Relaxed structures: Cd4CCl4

In Cd4CCl4, every Cd atom was replaced by Ca or Pb. Each began in the structure of Cd4CCl4, and the atoms and the lattice relaxed within its symmetry.

Cd4CCl4 (I4/mmm), unstable to distortion according to a learned potential, relaxed in PBEsol (VASP):
{"group": "I4/mmm", "cell": {"a": 4.71, "c": 15.22}, "sites": [["C", "2b", 0, 0, 0.5], ["Cd", "4c", 0, 0.5, 0], ["Cd", "4e", 0, 0, 0.3461], ["Cl", "4d", 0, 0.5, 0.25], ["Cl", "4e", 0, 0, 0.107]]}

Ca4CCl4 (I4/mmm), unstable to distortion according to a learned potential, relaxed in PBEsol (VASP):
{"group": "I4/mmm", "cell": {"a": 5.203, "c": 14.047}, "sites": [["C", "2b", 0, 0, 0.5], ["Ca", "4c", 0, 0.5, 0], ["Ca", "4e", 0, 0, 0.3244], ["Cl", "4d", 0, 0.5, 0.25], ["Cl", "4e", 0, 0, 0.1084]]}

Pb4CCl4 (I4/mmm), unstable to distortion according to a learned potential, relaxed in PBEsol (VASP):
{"group": "I4/mmm", "cell": {"a": 5.303, "c": 15.554}, "sites": [["C", "2b", 0, 0, 0.5], ["Cl", "4d", 0, 0.5, 0.25], ["Cl", "4e", 0, 0, 0.1037], ["Pb", "4c", 0, 0.5, 0], ["Pb", "4e", 0, 0, 0.335]]}

Pb4CCl4 (I4/mmm), held on the lattice of Cd4CCl4, relaxed in r2SCAN (VASP):
{"group": "I4/mmm", "cell": {"a": 4.76, "c": 15.434}, "sites": [["C", "2b", 0, 0, 0.5], ["Cl", "4d", 0, 0.5, 0.25], ["Cl", "4e", 0, 0, 0.1105], ["Pb", "4c", 0, 0.5, 0], ["Pb", "4e", 0, 0, 0.341]]}

Pb4CCl4 (I4/mmm), held on the lattice of Cd4CCl4, relaxed in PBEsol (VASP):
{"group": "I4/mmm", "cell": {"a": 4.71, "c": 15.221}, "sites": [["C", "2b", 0, 0, 0.5], ["Cl", "4d", 0, 0.5, 0.25], ["Cl", "4e", 0, 0, 0.1116], ["Pb", "4c", 0, 0.5, 0], ["Pb", "4e", 0, 0, 0.3408]]}
